Relaxed structures: P63/mmc Ho(10-10) on P63/mmc Al5C3N(0001)

5 cells of Ho(10-10) on 10 of Al5C3N(0001), with [2-42-3] along [5-4-10]; the film is strained by −0.9% and −3.2% in the plane and +1.3% along its normal. The learned potential PET-MAD placed the film on the substrate, for up to three pairs of terminations. DFT then relaxed up to 6 Å on each side of the interface, with the rest of the substrate held and the rest of the film rigid, and the same atoms of each slab alone.

The interface (Al100C60Ho40N20), relaxed in r2SCAN+rVV10:
220
Lattice="-1.6611 8.6315 0 -9.9668 -5.7543 0 0 0 44.8" pbc="T T F"
N -8.303 -2.88 6.557
N -9.965 -0.003 6.557
N -6.642 -0.003 6.557
N -3.32 -0.003 6.557
N -11.626 2.874 6.557
N -8.303 2.874 6.557
N -4.981 2.874 6.557
N -1.659 2.874 6.557
N -6.642 5.751 6.557
N -3.32 5.751 6.557
Al -9.965 -1.921 6.696
Al -6.643 -1.921 6.696
Al -8.304 0.956 6.696
Al -4.982 0.956 6.696
Al -1.66 0.956 6.696
Al -9.965 3.833 6.696
Al -6.643 3.833 6.696
Al -3.321 3.833 6.696
Al -4.982 6.71 6.696
Al -1.66 6.71 6.696
Al -8.304 -2.881 8.588
Al -9.965 -0.004 8.588
Al -6.643 -0.004 8.588
Al -3.321 -0.004 8.588
Al -8.304 2.873 8.588
Al -4.982 2.873 8.588
Al -1.66 2.873 8.588
Al -6.643 5.751 8.588
Al -3.321 5.75 8.588
Al -1.66 8.628 8.588
C -9.965 -1.922 8.908
C -6.642 -1.922 8.908
C -8.304 0.955 8.908
C -4.981 0.955 8.908
C -1.659 0.955 8.908
C -9.965 3.833 8.908
C -6.642 3.833 8.908
C -3.32 3.833 8.908
C -4.981 6.71 8.908
C -1.659 6.71 8.908
Al -8.305 -4.795 10.819
Al -9.966 -1.918 10.819
Al -6.644 -1.918 10.819
Al -3.322 -1.918 10.819
Al -8.305 0.959 10.819
Al -4.983 0.959 10.819
Al -1.661 0.959 10.819
Al -6.644 3.836 10.819
Al -3.322 3.836 10.819
Al -1.661 6.714 10.819
C -8.306 -2.877 11.809
C -4.983 -2.877 11.809
C -9.967 0 11.809
C -6.645 0 11.809
C -3.322 0 11.809
C 0 0 11.809
C -8.306 2.877 11.809
C -4.983 2.877 11.809
C -1.661 2.877 11.809
C -3.322 5.754 11.809
Al -9.967 -3.836 12.801
Al -6.645 -3.836 12.801
Al -8.306 -0.959 12.801
Al -4.983 -0.959 12.801
Al -1.661 -0.959 12.801
Al -9.967 1.918 12.801
Al -6.645 1.918 12.801
Al -3.322 1.918 12.801
Al -4.983 4.795 12.801
Al -1.661 4.795 12.801
C -9.967 -3.836 14.716
C -6.645 -3.836 14.716
C -8.306 -0.959 14.716
C -4.983 -0.959 14.716
C -1.661 -0.959 14.716
C -9.967 1.918 14.716
C -6.645 1.918 14.716
C -3.322 1.918 14.716
C -4.983 4.795 14.716
C -1.661 4.795 14.716
Al -8.306 -2.877 15.008
Al -4.983 -2.877 15.008
Al -9.967 0 15.008
Al -6.645 0 15.008
Al -3.322 0 15.008
Al 0 0 15.008
Al -8.306 2.877 15.008
Al -4.983 2.877 15.008
Al -1.661 2.877 15.008
Al -3.322 5.754 15.008
Al -9.967 -3.836 16.999
Al -6.645 -3.836 16.999
N -8.306 -2.877 16.999
N -4.983 -2.877 16.999
Al -8.306 -0.959 16.999
Al -4.983 -0.959 16.999
Al -1.661 -0.959 16.999
N -9.967 0 16.999
N -6.645 0 16.999
N -3.322 0 16.999
N 0 0 16.999
Al -9.967 1.918 16.999
Al -6.645 1.918 16.999
Al -3.322 1.918 16.999
N -8.306 2.877 16.999
N -4.983 2.877 16.999
N -1.661 2.877 16.999
Al -4.983 4.795 16.999
Al -1.661 4.795 16.999
N -3.322 5.754 16.999
Al -8.306 -2.877 18.989
Al -4.983 -2.877 18.989
Al -9.967 0 18.989
Al -6.645 0 18.989
Al -3.322 0 18.989
Al 0 0 18.989
Al -8.306 2.877 18.989
Al -4.983 2.877 18.989
Al -1.661 2.877 18.989
Al -3.322 5.754 18.989
C -9.967 -3.836 19.281
C -6.645 -3.836 19.281
C -8.306 -0.959 19.281
C -4.983 -0.959 19.281
C -1.661 -0.959 19.281
C -9.967 1.918 19.281
C -6.645 1.918 19.281
C -3.322 1.918 19.281
C -4.983 4.795 19.281
C -1.661 4.795 19.281
Al -9.981 -3.878 21.201
Al -6.606 -3.786 21.182
Al -8.299 -0.964 21.215
Al -5.009 -0.964 21.202
Al -1.708 -0.938 21.193
Al -9.963 1.895 21.223
Al -6.64 1.945 21.196
Al -3.364 1.934 21.185
Al -4.99 4.768 21.2
Al -1.672 4.755 21.191
C -8.29 -2.878 22.171
C -5.006 -2.874 22.199
C -6.652 0.004 22.211
C -3.353 0.001 22.161
C -8.278 2.877 22.167
C -4.991 2.886 22.205
C -1.682 2.867 22.179
C -3.357 5.722 22.162
C -9.995 -0.027 22.252
C -0.036 -0.003 22.266
Al -9.802 3.9 23.132
Al -1.795 6.637 23.116
Al -9.954 -2.032 23.176
Al -5.002 0.93 23.184
Al -8.214 1.004 23.233
Al -1.814 1.027 23.179
Al -3.308 3.848 23.231
Al -6.69 3.852 23.234
Al -5.014 6.663 23.175
Al -6.659 -1.882 23.3
Al -9.925 -5.7 24.748
Al -10.056 -0.013 24.943
C -9.94 3.816 25.028
C -9.954 -1.92 25.11
C -1.658 0.94 25.131
C -4.921 0.956 25.107
C -5.011 6.647 25.074
C -1.735 6.762 25.061
C -8.361 0.91 25.157
Al -4.995 2.861 25.217
C -6.671 3.805 25.185
C -3.312 3.8 25.183
C -6.679 -1.909 25.255
Al -3.312 -0.111 25.325
Al -8.352 -2.946 25.515
Al -4.992 -2.882 25.486
Al -1.611 2.903 25.511
Al -8.357 2.836 25.637
Al -3.383 5.737 25.587
Al -6.597 0.06 25.657
Ho -2.319 8.014 27.323
Ho -3.387 1.745 27.44
Ho -9.041 0.447 27.535
Ho -6.273 3.825 27.695
Ho -6.733 -2.083 27.764
Ho -3.567 -1.663 28.09
Ho -10.032 -2.908 28.35
Ho -2.701 4.787 28.476
Ho -9.249 3.452 28.774
Ho -6.204 0.859 28.881
Ho -1.937 0.658 30.372
Ho -10.926 1.169 30.502
Ho -8.298 -1.107 30.669
Ho -4.541 3.024 30.66
Ho -7.204 5.267 30.71
Ho -7.774 2.075 31.625
Ho -4.034 6.151 31.572
Ho -8.803 -4.264 31.664
Ho -5.058 -0.22 31.692
Ho -1.447 3.795 31.658
Ho -6.925 -2.227 33.721
Ho -9.582 0.075 33.721
Ho -3.27 1.801 33.721
Ho -5.928 4.103 33.721
Ho -2.273 8.131 33.721
Ho -10.081 -3.09 34.859
Ho -3.769 -1.364 34.859
Ho -6.427 0.938 34.859
Ho -9.085 3.239 34.859
Ho -2.772 4.966 34.859
Ho -8.256 -1.074 36.825
Ho -1.944 0.652 36.825
Ho -10.914 1.228 36.825
Ho -4.602 2.954 36.825
Ho -7.259 5.256 36.825
Ho -8.749 -4.239 38.009
Ho -5.094 -0.211 38.009
Ho -7.752 2.091 38.009
Ho -1.44 3.817 38.009
Ho -4.098 6.119 38.009

The strained slab of P63/mmc Ho(10-10) alone (Ho40), relaxed in r2SCAN+rVV10:
40
Lattice="-1.6611 8.6315 0 -9.9668 -5.7543 0 0 0 24" pbc="T T F"
Ho -7.033 -2.275 6.83
Ho -9.69 0.027 6.831
Ho -3.377 1.754 6.83
Ho -6.036 4.055 6.83
Ho -2.38 8.084 6.831
Ho -10.189 -3.137 8.008
Ho -3.876 -1.411 8.006
Ho -6.534 0.89 8.007
Ho -9.192 3.192 8.008
Ho -2.88 4.919 8.007
Ho -8.361 -1.124 9.854
Ho -2.049 0.602 9.853
Ho -11.019 1.178 9.854
Ho -4.707 2.904 9.853
Ho -7.365 5.206 9.854
Ho -8.86 -4.289 10.986
Ho -5.205 -0.26 10.986
Ho -7.863 2.041 10.986
Ho -1.551 3.767 10.986
Ho -4.209 6.069 10.986
Ho -7.034 -2.273 13.074
Ho -9.692 0.029 13.074
Ho -3.38 1.755 13.074
Ho -6.037 4.057 13.074
Ho -2.383 8.085 13.074
Ho -10.191 -3.136 14.211
Ho -3.879 -1.41 14.211
Ho -6.536 0.892 14.211
Ho -9.194 3.193 14.211
Ho -2.882 4.92 14.211
Ho -8.365 -1.12 16.178
Ho -2.053 0.606 16.178
Ho -11.023 1.182 16.178
Ho -4.711 2.908 16.178
Ho -7.369 5.21 16.178
Ho -8.858 -4.285 17.361
Ho -5.204 -0.257 17.361
Ho -7.861 2.045 17.361
Ho -1.549 3.771 17.361
Ho -4.207 6.073 17.361

The interface (Al100C60Ho40N20), relaxed in r2SCAN+rVV10:
220
Lattice="-1.6611 8.6315 0 -9.9668 -5.7543 0 0 0 46.08" pbc="T T F"
Al -8.306 -2.878 7.075
Al -4.984 -2.878 7.075
Al -9.967 -0.001 7.075
Al -6.645 -0.001 7.075
Al -3.323 -0.001 7.075
Al -0.001 -0.001 7.075
Al -8.306 2.876 7.075
Al -4.984 2.876 7.075
Al -1.662 2.876 7.075
Al -3.323 5.753 7.075
C -9.967 -3.837 7.318
C -6.645 -3.837 7.318
C -8.306 -0.96 7.318
C -4.984 -0.96 7.318
C -1.662 -0.96 7.318
C -9.967 1.917 7.318
C -6.645 1.917 7.318
C -3.323 1.917 7.318
C -4.984 4.794 7.318
C -1.662 4.794 7.318
Al -9.963 -3.839 9.26
Al -8.302 -0.961 9.26
Al -4.98 -0.961 9.26
Al -9.963 1.916 9.26
Al -6.641 1.916 9.26
Al -3.319 1.916 9.26
Al -8.302 4.793 9.26
Al -4.98 4.793 9.26
Al -1.658 4.793 9.26
Al -3.319 7.67 9.26
C -8.305 -2.879 10.266
C -9.966 -0.002 10.266
C -6.644 -0.002 10.266
C -3.322 -0.002 10.266
C -8.305 2.875 10.266
C -4.983 2.875 10.266
C -1.66 2.875 10.266
C -6.644 5.753 10.266
C -3.322 5.753 10.266
C -1.66 8.63 10.266
Al -9.966 -1.919 11.251
Al -6.644 -1.919 11.251
Al -8.305 0.958 11.251
Al -4.983 0.958 11.251
Al -1.661 0.958 11.251
Al -9.966 3.835 11.251
Al -6.644 3.835 11.251
Al -3.322 3.835 11.251
Al -4.983 6.712 11.251
Al -1.661 6.712 11.251
C -8.306 -4.795 13.165
C -9.967 -1.918 13.165
C -6.644 -1.918 13.165
C -3.322 -1.918 13.165
C -8.306 0.959 13.165
C -4.983 0.959 13.165
C -1.661 0.959 13.165
C -6.644 3.836 13.165
C -3.322 3.836 13.165
C -1.661 6.713 13.165
Al -8.306 -2.877 13.457
Al -4.983 -2.877 13.457
Al -9.967 0 13.457
Al -6.645 0 13.457
Al -3.322 0 13.457
Al 0 0 13.457
Al -8.306 2.877 13.457
Al -4.983 2.877 13.457
Al -1.661 2.877 13.457
Al -3.322 5.754 13.457
Al -8.306 -4.795 15.447
N -8.306 -2.877 15.447
N -4.983 -2.877 15.447
Al -9.967 -1.918 15.447
Al -6.644 -1.918 15.447
Al -3.322 -1.918 15.447
N -9.967 0 15.447
N -6.645 0 15.447
N -3.322 0 15.447
N 0 0 15.447
Al -8.306 0.959 15.447
Al -4.983 0.959 15.447
Al -1.661 0.959 15.447
N -8.306 2.877 15.447
N -4.983 2.877 15.447
N -1.661 2.877 15.447
Al -6.644 3.836 15.447
Al -3.322 3.836 15.447
N -3.322 5.754 15.447
Al -1.661 6.713 15.447
Al -8.306 -2.877 17.438
Al -4.983 -2.877 17.438
Al -9.967 0 17.438
Al -6.645 0 17.438
Al -3.322 0 17.438
Al 0 0 17.438
Al -8.306 2.877 17.438
Al -4.983 2.877 17.438
Al -1.661 2.877 17.438
Al -3.322 5.754 17.438
C -8.306 -4.795 17.729
C -9.967 -1.918 17.729
C -6.644 -1.918 17.729
C -3.322 -1.918 17.729
C -8.306 0.959 17.729
C -4.983 0.959 17.729
C -1.661 0.959 17.729
C -6.644 3.836 17.729
C -3.322 3.836 17.729
C -1.661 6.713 17.729
Al -8.306 -4.795 19.645
Al -9.967 -1.918 19.645
Al -6.644 -1.918 19.645
Al -3.322 -1.918 19.645
Al -8.306 0.959 19.645
Al -4.983 0.959 19.645
Al -1.661 0.959 19.645
Al -6.644 3.836 19.645
Al -3.322 3.836 19.645
Al -1.661 6.713 19.645
C -8.306 -2.877 20.637
C -4.983 -2.877 20.637
C -9.967 0 20.637
C -6.645 0 20.637
C -3.322 0 20.637
C 0 0 20.637
C -8.306 2.877 20.637
C -4.983 2.877 20.637
C -1.661 2.877 20.637
C -3.322 5.754 20.637
Al -9.99 -3.833 21.621
Al -4.99 -0.933 21.63
Al -6.64 1.919 21.56
Al -8.324 4.77 21.632
Al -4.973 4.798 21.638
Al -1.65 4.773 21.598
Al -8.314 -0.953 21.656
Al -9.976 1.902 21.679
Al -3.312 1.956 21.669
Al -3.294 7.665 21.655
C -6.633 1.917 23.415
C -9.991 -3.837 23.511
C -1.651 4.755 23.467
C -8.301 -0.957 23.59
C -4.984 -0.933 23.564
C -9.968 1.89 23.628
C -3.337 1.956 23.609
C -8.323 4.761 23.562
C -4.998 4.819 23.572
C -3.29 7.666 23.59
Al -5.025 -2.848 23.797
Al -3.295 0.01 23.827
Al -9.952 -5.694 23.94
Al -8.365 -2.917 23.869
Al -10.042 -0.063 23.931
Al -6.635 0.089 23.884
Al -8.235 2.799 23.879
Al -5.073 2.866 23.886
Al -3.228 5.711 23.893
Al -1.603 2.915 24.003
Al -8.239 -0.987 25.63
Al -8.317 4.72 25.636
Al -5.007 4.878 25.599
Al -4.95 -0.896 25.73
Al -9.903 1.891 25.734
Al -3.393 1.92 25.655
Al -3.347 7.648 25.733
N -8.232 -2.865 25.912
N -5.046 -2.846 25.948
N -6.626 -0.004 25.921
N -3.305 0.021 25.889
N -8.279 2.856 25.896
N -3.352 5.747 25.89
N -9.9 -0.045 26.024
N -11.606 2.819 26.006
N -1.729 2.822 26.028
N -5.014 2.968 25.998
Al -9.873 -3.791 26.368
Al -6.7 1.891 26.474
Al -1.756 4.778 26.527
Ho -6.195 -2.308 28.135
Ho -11.561 2.537 28.335
Ho -5.133 3.74 28.347
Ho -9.372 -0.095 28.352
Ho -2.096 2.28 28.391
Ho -8.331 3.07 29.078
Ho -3.13 -1.189 29.159
Ho -5.857 0.753 29.379
Ho -9.168 -3.171 29.496
Ho -2.263 5.164 29.675
Ho -6.54 5.219 31.167
Ho -7.592 -1.073 31.37
Ho -1.272 0.576 31.406
Ho -10.168 1.291 31.418
Ho -3.922 2.8 31.368
Ho -8.023 -4.245 32.425
Ho -4.474 -0.301 32.424
Ho -7.049 2.094 32.381
Ho -0.77 3.769 32.386
Ho -3.467 6.069 32.46
Ho -6.243 -2.272 34.49
Ho -8.901 0.03 34.49
Ho -2.588 1.756 34.49
Ho -5.246 4.058 34.49
Ho -1.592 8.086 34.49
Ho -9.4 -3.135 35.628
Ho -3.088 -1.409 35.628
Ho -5.745 0.893 35.628
Ho -8.403 3.195 35.628
Ho -2.091 4.921 35.628
Ho -7.574 -1.119 37.594
Ho -1.262 0.608 37.594
Ho -10.232 1.183 37.594
Ho -3.92 2.909 37.594
Ho -6.578 5.211 37.594
Ho -8.067 -4.284 38.778
Ho -4.412 -0.256 38.778
Ho -7.07 2.046 38.778
Ho -0.758 3.772 38.778
Ho -3.416 6.074 38.778
